Relaxed structures: Na2BaNBr

Biaxial strain was applied to Na2BaNBr in the (110) plane. Positive strain is tensile. Indices refer to the conventional cell of the ordered crystal (P4/mmm). The atoms and the rest of the lattice relaxed, so that the only stress is the imposed one.

Na2BaNBr (P4/mmm), +1% biaxial strain in the (110) plane, relaxed in PBEsol (VASP):
{"group": "Cmmm", "cell": {"a": 6.74, "b": 6.834, "c": 5.442}, "sites": [["Ba", "2c", 0, 0.5, 0.5], ["Br", "2d", 0, 0, 0.5], ["N", "2b", 0, 0.5, 0], ["Na", "4e", 0.25, 0.25, 0]]}

Na2BaNBr (P4/mmm), +2% biaxial strain in the (110) plane, relaxed in PBEsol (VASP):
{"group": "Cmmm", "cell": {"a": 6.714, "b": 6.902, "c": 5.496}, "sites": [["Ba", "2c", 0, 0.5, 0.5], ["Br", "2d", 0, 0, 0.5], ["N", "2b", 0, 0.5, 0], ["Na", "4e", 0.25, 0.25, 0]]}

Na2BaNBr (P4/mmm), +3% biaxial strain in the (110) plane, relaxed in PBEsol (VASP):
{"group": "Cmmm", "cell": {"a": 6.688, "b": 6.969, "c": 5.55}, "sites": [["Ba", "2c", 0, 0.5, 0.5], ["Br", "2d", 0, 0, 0.5], ["N", "2b", 0, 0.5, 0], ["Na", "4e", 0.25, 0.25, 0]]}

Na2BaNBr (P4/mmm), +3% biaxial strain in the (110) plane, other dimensions held, relaxed in PBEsol (VASP):
{"group": "Cmmm", "cell": {"a": 6.766, "b": 6.969, "c": 5.55}, "sites": [["Ba", "2c", 0, 0.5, 0.5], ["Br", "2d", 0, 0, 0.5], ["N", "2b", 0, 0.5, 0], ["Na", "4e", 0.25, 0.25, 0]]}
